Relaxed point defects in In3GaSb4 (I-42m)

Each is one defect in a periodic cell, named by the atoms that it adds and removes. Nearby atoms may have rearranged, and its site needn't be the most stable one. Unless it was free, the lattice is the bulk crystal's, which may come from another functional.

One interstitial Sb atom (Ga6In18Sb25, atomic moments summing to 0.4 μB), relaxed in r2SCAN+rVV10:
49
Lattice="3.2096 -9.6289 -6.4066 3.2096 9.6289 -6.4066 9.6289 -3.2096 6.4066" pbc="T T T"
In 6.395 -3.184 -9.63
In 6.364 3.211 -9.607
Sb 7.911 -4.853 -7.959
Sb 4.874 -1.508 -7.974
Sb 7.913 1.538 -7.963
Sb 4.847 4.91 -7.967
Sb 11.163 -1.547 -7.861
Ga 6.368 -6.31 -6.375
In 3.296 -3.223 -6.391
Ga 6.378 0.024 -6.409
Ga 12.808 -0.012 -6.413
In 9.602 3.205 -6.425
Ga 6.354 6.461 -6.414
In 9.518 -3.218 -6.305
Sb 7.842 -7.87 -4.921
Sb 14.342 -1.538 -4.88
Sb 11.292 1.541 -4.892
Sb 4.845 1.553 -4.874
Sb 7.912 4.915 -4.935
Sb 4.842 7.982 -4.885
Sb 4.861 -4.877 -4.82
Sb 11.238 -4.914 -4.832
Sb 7.853 -1.506 -4.823
In 3.111 0.037 -3.26
In 9.601 0.022 -3.252
In 6.387 -9.605 -3.221
In 9.557 -6.456 -3.188
In 6.35 -3.185 -3.165
In 12.814 -3.22 -3.236
In 6.371 3.274 -3.243
In 9.462 6.348 -3.101
Sb 8.041 -4.743 -1.575
Sb 4.609 -1.663 -1.616
Sb 11.151 -1.652 -1.619
Sb 8.095 1.746 -1.636
Sb 11.151 -8.033 -1.466
Sb 1.71 1.724 -1.483
Sb 11.097 4.689 -1.498
In 6.256 0.139 -0.287
Ga 9.675 -3.263 -0.147
In 12.812 -0.004 -0.034
Ga 9.562 3.192 0.051
Sb 11.205 -4.822 1.464
Sb 11.15 1.675 1.516
Sb 8.977 -2.55 2.229
Sb 6.938 -0.53 2.273
In 9.602 -6.396 3.181
In 9.703 0.123 3.306
In 9.59 -3.189 6.366
